Relaxed structures: Fm-3m LiF(100) on F-43m TbNiSb(100)

5 cells of LiF(100) on 2 of TbNiSb(100), with [031] along [001]; the film is strained by +0.7% and +0.7% in the plane and −0.2% along its normal. The learned potential PET-MAD placed the film on the substrate, for up to three pairs of terminations. DFT then relaxed up to 6 Å on each side of the interface, with the rest of the substrate held and the rest of the film rigid, and the same atoms of each slab alone.

The interface (45 F, 45 Li, 14 Ni, 14 Sb and 14 Tb atoms), relaxed in r2SCAN+rVV10:
132
Lattice="4.466 4.466 0 -4.466 4.466 0 0 0 53.76" pbc="T T F"
Ni -2.232 4.469 7.329
Sb -2.236 2.243 8.462
Tb 0.083 4.469 8.509
Tb 4.379 4.469 8.509
Sb -2.235 6.692 8.46
Ni 0 2.236 10.078
Ni 0 6.702 10.078
Tb -2.235 2.24 11.639
Sb 0.006 4.465 11.642
Sb 4.456 4.467 11.642
Tb -2.233 6.692 11.639
Ni -2.233 4.466 13.205
Ni 2.233 4.466 13.205
Tb 0 0 14.784
Sb -2.233 2.233 14.784
Sb 2.233 2.233 14.784
Tb 0 4.466 14.784
Ni 0 2.233 16.363
Ni 0 6.699 16.363
Sb 0 0 17.942
Tb -2.233 2.233 17.942
Tb 2.233 2.233 17.942
Sb 0 4.466 17.942
Ni -2.233 4.466 19.521
Ni 2.233 4.466 19.521
Tb 0 0 21.1
Sb -2.233 2.233 21.1
Sb 2.233 2.233 21.1
Tb 0 4.466 21.1
Ni 0 2.233 22.679
Ni 0 6.699 22.679
Tb -2.224 2.233 24.237
Tb 2.223 2.232 24.238
Sb -0.004 4.475 24.261
Sb 0.003 8.922 24.256
Ni -2.232 4.466 25.811
Ni 2.23 4.464 25.793
Sb -2.213 2.265 27.382
Tb 0.053 4.553 27.413
Sb -2.257 6.664 27.388
Tb -0.053 8.843 27.396
Ni -0.005 2.224 28.597
F 3.608 4.049 30.412
F 0.796 4.863 30.37
Li 1.841 3.091 30.475
Li 2.576 5.821 30.469
Li -0.031 6.69 30.52
F -0.026 2.222 30.644
F -2.725 3.134 30.694
Li -0.991 4.018 30.693
Li -3.533 4.893 30.702
F -1.798 5.776 30.698
F 1.771 3.147 32.544
F 2.635 5.767 32.544
Li -0.028 2.223 32.591
Li -2.719 3.09 32.593
F -0.901 4.003 32.61
Li 3.543 4.015 32.553
F -3.619 4.908 32.614
Li 0.867 4.897 32.562
Li -1.803 5.82 32.595
F -0.027 6.686 32.572
F -0.029 2.223 34.561
F -2.706 3.109 34.564
Li 1.76 3.124 34.554
Li -0.92 4.01 34.564
F 3.541 4.007 34.562
Li -3.604 4.9 34.565
F 0.867 4.904 34.563
F -1.817 5.802 34.564
Li 2.65 5.787 34.554
Li -0.029 6.689 34.558
Li -0.029 2.222 36.542
Li -2.708 3.116 36.542
F 1.757 3.116 36.542
F -0.922 4.009 36.542
Li 3.544 4.009 36.542
F -3.602 4.902 36.542
Li 0.864 4.902 36.542
Li -1.815 5.795 36.542
F 2.651 5.795 36.542
F -0.029 6.688 36.542
F -0.029 2.222 38.52
F -2.708 3.116 38.52
Li 1.757 3.116 38.52
Li -0.922 4.009 38.52
F 3.544 4.009 38.52
Li -3.602 4.902 38.52
F 0.864 4.902 38.52
F -1.815 5.795 38.52
Li 2.651 5.795 38.52
Li -0.029 6.688 38.52
Li -0.029 2.222 40.499
Li -2.708 3.116 40.499
F 1.757 3.116 40.499
F -0.922 4.009 40.499
Li 3.544 4.009 40.499
F -3.602 4.902 40.499
Li 0.864 4.902 40.499
Li -1.815 5.795 40.499
F 2.651 5.795 40.499
F -0.029 6.688 40.499
F -0.029 2.222 42.478
F -2.708 3.116 42.478
Li 1.757 3.116 42.478
Li -0.922 4.009 42.478
F 3.544 4.009 42.478
Li -3.602 4.902 42.478
F 0.864 4.902 42.478
F -1.815 5.795 42.478
Li 2.651 5.795 42.478
Li -0.029 6.688 42.478
Li -0.024 2.225 44.469
Li -2.704 3.118 44.469
F 1.76 3.115 44.458
F -0.92 4.009 44.458
Li 3.549 4.011 44.469
F -3.6 4.902 44.458
Li 0.869 4.904 44.469
Li -1.811 5.798 44.469
F 2.653 5.795 44.458
F -0.027 6.688 44.458
Li 1.759 3.115 46.395
Li -0.921 4.008 46.395
Li -3.6 4.902 46.395
Li 2.652 5.795 46.395
Li -0.027 6.688 46.395
F -0.025 2.223 46.476
F -2.704 3.116 46.476
F 3.548 4.009 46.476
F 0.868 4.902 46.476
F -1.811 5.796 46.476

The strained slab of Fm-3m LiF(100) alone (45 F and 45 Li atoms), relaxed in r2SCAN+rVV10:
90
Lattice="4.466 4.466 0 -4.466 4.466 0 0 0 30.24" pbc="T T F"
F -0.033 2.218 7.178
F -2.712 3.111 7.178
Li 1.751 3.112 7.237
Li -0.93 4.003 7.237
F 3.54 4.004 7.178
Li -3.604 4.896 7.238
F 0.861 4.897 7.178
F -1.819 5.79 7.178
Li 2.647 5.788 7.237
Li -0.034 6.683 7.237
Li -0.035 2.217 9.167
Li -2.715 3.109 9.17
F 1.753 3.111 9.182
F -0.926 4.004 9.182
Li 3.538 4.004 9.171
F -3.606 4.897 9.182
Li 0.859 4.896 9.171
Li -1.82 5.791 9.169
F 2.647 5.79 9.182
F -0.033 6.684 9.182
F -0.034 2.218 11.161
F -2.713 3.111 11.161
Li 1.75 3.11 11.161
Li -0.929 4.004 11.161
F 3.539 4.005 11.161
Li -3.607 4.898 11.16
F 0.859 4.898 11.161
F -1.82 5.791 11.161
Li 2.645 5.791 11.162
Li -0.036 6.684 11.162
Li -0.035 2.219 13.143
Li -2.715 3.112 13.143
F 1.751 3.112 13.143
F -0.928 4.005 13.143
Li 3.538 4.005 13.143
F -3.608 4.898 13.143
Li 0.858 4.898 13.143
Li -1.821 5.791 13.143
F 2.645 5.791 13.143
F -0.035 6.684 13.143
F -0.035 2.219 15.122
F -2.715 3.112 15.122
Li 1.751 3.112 15.122
Li -0.928 4.005 15.122
F 3.538 4.005 15.122
Li -3.608 4.898 15.122
F 0.858 4.898 15.122
F -1.821 5.791 15.122
Li 2.645 5.791 15.122
Li -0.035 6.684 15.122
Li -0.035 2.219 17.101
Li -2.715 3.112 17.101
F 1.751 3.112 17.101
F -0.928 4.005 17.101
Li 3.538 4.005 17.101
F -3.608 4.898 17.101
Li 0.858 4.898 17.101
Li -1.821 5.791 17.101
F 2.645 5.791 17.101
F -0.035 6.684 17.101
F -0.035 2.219 19.079
F -2.715 3.112 19.079
Li 1.751 3.112 19.079
Li -0.928 4.005 19.079
F 3.538 4.005 19.079
Li -3.608 4.898 19.079
F 0.858 4.898 19.079
F -1.821 5.791 19.079
Li 2.645 5.791 19.079
Li -0.035 6.684 19.079
Li -0.03 2.221 21.071
Li -2.71 3.114 21.071
F 1.754 3.111 21.059
F -0.926 4.005 21.059
Li 3.543 4.007 21.071
F -3.606 4.898 21.059
Li 0.863 4.9 21.071
Li -1.817 5.794 21.071
F 2.647 5.791 21.059
F -0.033 6.684 21.059
Li 1.753 3.111 22.997
Li -0.927 4.005 22.997
Li -3.606 4.898 22.997
Li 2.646 5.791 22.997
Li -0.034 6.684 22.997
F -0.031 2.219 23.078
F -2.711 3.112 23.078
F 3.542 4.005 23.078
F 0.862 4.899 23.078
F -1.817 5.792 23.078
